Relaxed structures from a DFT study of PH3 adsorbed on amorphous SiO2 with 4.1 F per nm²

They can include metastable forms and reference structures, such as a clean host or a free molecule. Learned potentials proposed many of the starting structures, and made any amorphous part.

A slab (F6H9O54PSi29), relaxed in r2SCAN+rVV10 with the first 34 atoms held:
99
Lattice="12.0481 0 0 -0.1842 12.0409 0 0 0 27" pbc="T T F"
H 6.495 8.504 5
H 1.397 2.37 5.221
H 5.891 4.253 5.189
H 11.44 11.547 5.236
O 0.269 11.591 5.618
O 0.771 2.226 5.933
O 8.161 3.645 6.092
H 10.633 4.226 6.212
Si 6.606 3.958 6.436
Si 6.571 8.685 6.449
Si 0.771 0.764 6.654
O 7.192 10.182 6.744
H 2.94 4.14 6.884
Si 9.444 3.98 7.027
O 5.941 2.668 7.147
O 7.549 7.546 7.092
O 5.076 8.57 7.086
O 2.237 0.405 7.21
O 6.488 5.182 7.481
O 9.145 0.083 7.704
O 11.695 0.874 7.784
O 9.067 5.368 7.81
O 3.884 10.753 7.875
O 9.703 2.679 7.951
Si 7.654 6.183 7.968
Si 7.948 10.878 8
Si 3.326 0.06 8.346
Si 10.2 1.178 8.301
Si 4.285 9.267 8.312
O 8.806 9.659 8.647
O 2.967 8.441 8.835
O 6.863 11.426 9.101
O 5.329 9.28 9.562
O 2.308 11.819 9.685
Si 3.012 4.296 8.329
O 3.004 5.891 8.466
O 4.47 1.164 8.66
Si 5.359 2.516 8.662
O 4.381 3.748 8.987
O 1.802 3.585 9.142
O 7.31 6.453 9.52
Si 2.849 7.024 9.575
O 6.532 2.622 9.791
O 10.343 1.095 9.902
Si 9.182 9.476 10.222
O 1.403 6.798 10.282
O 11.731 3.277 10.543
O 10.663 10.014 10.495
O 4.129 7.037 10.58
Si 1.3 3.31 10.66
O 9.005 7.961 10.738
Si 7.103 11.494 10.709
O 9.044 3.182 10.759
Si 10.455 2.365 10.911
Si 4.971 8.394 10.921
Si 7.611 2.443 10.983
Si 7.662 7.078 10.96
Si 2 0.287 11.133
O 7.958 0.868 11.055
O 8.149 10.349 11.099
O 1.958 1.921 11.212
O 0.314 11.814 11.34
O 6.407 7.953 11.521
O 1.698 4.576 11.624
Si 1.175 6.118 11.741
O 5.851 11.359 11.734
Si 11.417 10.602 11.795
O 4 9.261 11.876
O 7.99 5.926 12.036
O 11.706 6.108 12.342
O 0.245 9.352 12.327
O 2.739 11.612 12.258
O 10.725 1.828 12.399
O 7.11 2.8 12.487
O 1.925 7.178 12.732
O 10.373 11.246 12.873
H 4.027 3.121 13.03
Si 3.356 10.279 12.96
P 4.378 4.45 13.385
Si 1.138 8.477 13.357
Si 5.899 11.376 13.377
Si 10.281 0.701 13.456
Si 8.543 5.672 13.516
F 9.191 4.234 13.576
O 8.756 1.033 13.85
Si 7.395 1.904 13.824
O 6.202 0.829 13.946
Si 11.302 6.493 13.885
O 9.707 6.708 13.936
O 2.273 9.493 13.883
F 7.115 10.502 13.854
O 4.539 10.75 13.941
H 3.191 4.639 14.14
O 0.06 7.814 14.383
H 5.125 4.041 14.518
F 7.382 5.761 14.556
F 11.164 0.853 14.745
F 11.703 5.296 14.822
F 7.339 2.851 15.068

A slab (F6H9O54PSi29), relaxed in r2SCAN+rVV10 with the first 34 atoms held:
99
Lattice="12.0481 0 0 -0.1842 12.0409 0 0 0 27" pbc="T T F"
H 6.495 8.504 5
H 1.397 2.37 5.221
H 5.891 4.253 5.189
H 11.44 11.547 5.236
O 0.269 11.591 5.618
O 0.771 2.226 5.933
O 8.161 3.645 6.092
H 10.633 4.226 6.212
Si 6.606 3.958 6.436
Si 6.571 8.685 6.449
Si 0.771 0.764 6.654
O 7.192 10.182 6.744
H 2.94 4.14 6.884
Si 9.444 3.98 7.027
O 5.941 2.668 7.147
O 7.549 7.546 7.092
O 5.076 8.57 7.086
O 2.237 0.405 7.21
O 6.488 5.182 7.481
O 9.145 0.083 7.704
O 11.695 0.874 7.784
O 9.067 5.368 7.81
O 3.884 10.753 7.875
O 9.703 2.679 7.951
Si 7.654 6.183 7.968
Si 7.948 10.878 8
Si 3.326 0.06 8.346
Si 10.2 1.178 8.301
Si 4.285 9.267 8.312
O 8.806 9.659 8.647
O 2.967 8.441 8.835
O 6.863 11.426 9.101
O 5.329 9.28 9.562
O 2.308 11.819 9.685
Si 3.012 4.296 8.329
O 3.004 5.89 8.466
O 4.47 1.164 8.66
Si 5.359 2.516 8.662
O 4.381 3.748 8.987
O 1.802 3.584 9.142
O 7.31 6.453 9.52
Si 2.849 7.024 9.575
O 6.532 2.622 9.791
O 10.343 1.095 9.902
Si 9.182 9.476 10.222
O 1.403 6.798 10.282
O 11.731 3.277 10.543
O 10.663 10.014 10.494
O 4.129 7.037 10.579
Si 1.3 3.31 10.659
O 9.005 7.961 10.738
Si 7.103 11.493 10.709
O 9.044 3.182 10.758
Si 10.456 2.365 10.911
Si 4.972 8.394 10.921
Si 7.611 2.442 10.982
Si 7.662 7.078 10.96
Si 2 0.287 11.133
O 7.957 0.868 11.056
O 8.149 10.349 11.099
O 1.958 1.921 11.212
O 0.314 11.814 11.34
O 6.407 7.953 11.521
O 1.698 4.576 11.624
Si 1.175 6.118 11.741
O 5.851 11.358 11.734
Si 11.417 10.602 11.795
O 4 9.261 11.876
O 7.99 5.926 12.036
O 11.706 6.108 12.342
O 0.244 9.352 12.326
O 2.739 11.612 12.258
O 10.725 1.828 12.399
O 7.111 2.801 12.487
O 1.925 7.178 12.732
O 10.373 11.246 12.872
H 4.042 3.124 13.023
Si 3.356 10.279 12.96
P 4.383 4.455 13.382
Si 1.138 8.477 13.357
Si 5.899 11.376 13.377
Si 10.281 0.701 13.456
Si 8.543 5.671 13.515
F 9.191 4.234 13.576
O 8.755 1.033 13.849
Si 7.395 1.904 13.824
O 6.202 0.829 13.945
Si 11.302 6.493 13.885
O 9.707 6.708 13.936
O 2.272 9.493 13.883
F 7.115 10.501 13.855
O 4.539 10.75 13.941
H 3.191 4.633 14.132
O 0.06 7.814 14.382
H 5.129 4.046 14.515
F 7.382 5.759 14.555
F 11.164 0.853 14.745
F 11.703 5.296 14.821
F 7.339 2.851 15.068

A slab (F6H9O54PSi29), relaxed in r2SCAN+rVV10 with the first 34 atoms held:
99
Lattice="12.0481 0 0 -0.1842 12.0409 0 0 0 27" pbc="T T F"
H 6.495 8.504 5
H 1.397 2.37 5.221
H 5.891 4.253 5.189
H 11.44 11.547 5.236
O 0.269 11.591 5.618
O 0.771 2.226 5.933
O 8.161 3.645 6.092
H 10.633 4.226 6.212
Si 6.606 3.958 6.436
Si 6.571 8.685 6.449
Si 0.771 0.764 6.654
O 7.192 10.182 6.744
H 2.94 4.14 6.884
Si 9.444 3.98 7.027
O 5.941 2.668 7.147
O 7.549 7.546 7.092
O 5.076 8.57 7.086
O 2.237 0.405 7.21
O 6.488 5.182 7.481
O 9.145 0.083 7.704
O 11.695 0.874 7.784
O 9.067 5.368 7.81
O 3.884 10.753 7.875
O 9.703 2.679 7.951
Si 7.654 6.183 7.968
Si 7.948 10.878 8
Si 3.326 0.06 8.346
Si 10.2 1.178 8.301
Si 4.285 9.267 8.312
O 8.806 9.659 8.647
O 2.967 8.441 8.835
O 6.863 11.426 9.101
O 5.329 9.28 9.562
O 2.308 11.819 9.685
Si 3.011 4.296 8.328
O 3.005 5.891 8.47
O 4.471 1.164 8.658
Si 5.359 2.516 8.662
O 4.381 3.749 8.987
O 1.8 3.587 9.139
O 7.307 6.454 9.52
Si 2.844 7.025 9.576
O 6.533 2.623 9.79
O 10.343 1.096 9.902
Si 9.18 9.477 10.222
O 1.397 6.805 10.279
O 11.727 3.285 10.538
O 10.661 10.014 10.497
O 4.123 7.036 10.587
Si 1.296 3.312 10.656
O 9.003 7.962 10.739
Si 7.1 11.494 10.71
O 9.043 3.183 10.755
Si 10.455 2.369 10.908
Si 4.968 8.398 10.922
Si 7.61 2.443 10.983
Si 7.661 7.079 10.958
Si 1.997 0.289 11.133
O 7.955 0.868 11.058
O 8.145 10.348 11.099
O 1.944 1.921 11.203
O 0.312 11.812 11.338
O 6.401 7.947 11.522
O 1.694 4.582 11.616
Si 1.166 6.122 11.737
O 5.848 11.357 11.732
Si 11.413 10.604 11.797
O 3.997 9.262 11.877
O 7.983 5.923 12.033
O 11.698 6.112 12.339
O 0.238 9.353 12.332
O 2.732 11.61 12.258
O 10.728 1.833 12.397
O 7.113 2.807 12.486
O 1.919 7.178 12.729
H 4.49 5.08 12.756
O 10.369 11.252 12.873
Si 3.352 10.282 12.961
Si 1.134 8.477 13.359
Si 5.898 11.375 13.376
Si 10.282 0.709 13.456
P 4.15 3.938 13.53
Si 8.54 5.668 13.512
F 9.194 4.233 13.571
Si 7.392 1.909 13.824
F 7.111 10.494 13.848
O 6.21 0.824 13.948
O 8.759 1.047 13.853
Si 11.296 6.493 13.883
O 9.7 6.708 13.935
O 2.271 9.491 13.884
O 4.537 10.751 13.941
H 3.092 4.604 14.202
O 0.057 7.811 14.384
H 5.095 4.245 14.542
F 7.371 5.749 14.543
F 11.168 0.859 14.742
F 11.696 5.293 14.817
F 7.328 2.859 15.065

A slab (F6H9O54PSi29), relaxed in r2SCAN+rVV10 with the first 34 atoms held:
99
Lattice="12.0481 0 0 -0.1842 12.0409 0 0 0 27" pbc="T T F"
H 6.495 8.504 5
H 1.397 2.37 5.221
H 5.891 4.253 5.189
H 11.44 11.547 5.236
O 0.269 11.591 5.618
O 0.771 2.226 5.933
O 8.161 3.645 6.092
H 10.633 4.226 6.212
Si 6.606 3.958 6.436
Si 6.571 8.685 6.449
Si 0.771 0.764 6.654
O 7.192 10.182 6.744
H 2.94 4.14 6.884
Si 9.444 3.98 7.027
O 5.941 2.668 7.147
O 7.549 7.546 7.092
O 5.076 8.57 7.086
O 2.237 0.405 7.21
O 6.488 5.182 7.481
O 9.145 0.083 7.704
O 11.695 0.874 7.784
O 9.067 5.368 7.81
O 3.884 10.753 7.875
O 9.703 2.679 7.951
Si 7.654 6.183 7.968
Si 7.948 10.878 8
Si 3.326 0.06 8.346
Si 10.2 1.178 8.301
Si 4.285 9.267 8.312
O 8.806 9.659 8.647
O 2.967 8.441 8.835
O 6.863 11.426 9.101
O 5.329 9.28 9.562
O 2.308 11.819 9.685
Si 3.011 4.296 8.328
O 3.005 5.891 8.47
O 4.471 1.164 8.658
Si 5.359 2.516 8.662
O 4.381 3.749 8.987
O 1.8 3.587 9.138
O 7.307 6.454 9.52
Si 2.844 7.025 9.576
O 6.533 2.623 9.79
O 10.343 1.096 9.902
Si 9.18 9.477 10.222
O 1.397 6.805 10.279
O 11.726 3.285 10.538
O 10.661 10.014 10.497
O 4.123 7.036 10.587
Si 1.296 3.312 10.656
O 9.003 7.962 10.739
Si 7.1 11.494 10.71
O 9.043 3.183 10.756
Si 10.455 2.368 10.908
Si 4.968 8.398 10.922
Si 7.61 2.442 10.983
Si 7.661 7.08 10.958
Si 1.997 0.289 11.132
O 7.956 0.868 11.057
O 8.145 10.348 11.099
O 1.944 1.921 11.203
O 0.312 11.812 11.338
O 6.401 7.947 11.522
O 1.694 4.583 11.616
Si 1.166 6.122 11.737
O 5.848 11.357 11.732
Si 11.414 10.604 11.797
O 3.997 9.262 11.877
O 7.983 5.923 12.033
O 11.698 6.112 12.339
O 0.239 9.353 12.331
O 2.732 11.61 12.258
O 10.728 1.833 12.396
O 7.113 2.806 12.486
H 4.511 5.053 12.745
O 1.919 7.178 12.729
O 10.37 11.252 12.872
Si 3.352 10.282 12.961
Si 1.134 8.477 13.359
Si 5.898 11.375 13.376
Si 10.282 0.708 13.455
P 4.148 3.929 13.535
Si 8.54 5.667 13.511
F 9.194 4.233 13.57
Si 7.392 1.908 13.824
F 7.111 10.493 13.848
O 6.21 0.823 13.949
O 8.759 1.046 13.851
Si 11.296 6.493 13.883
O 9.699 6.708 13.935
O 2.271 9.491 13.884
O 4.537 10.751 13.941
H 3.1 4.624 14.193
O 0.056 7.811 14.383
H 5.096 4.236 14.544
F 7.371 5.748 14.543
F 11.168 0.859 14.742
F 11.696 5.293 14.816
F 7.33 2.858 15.065
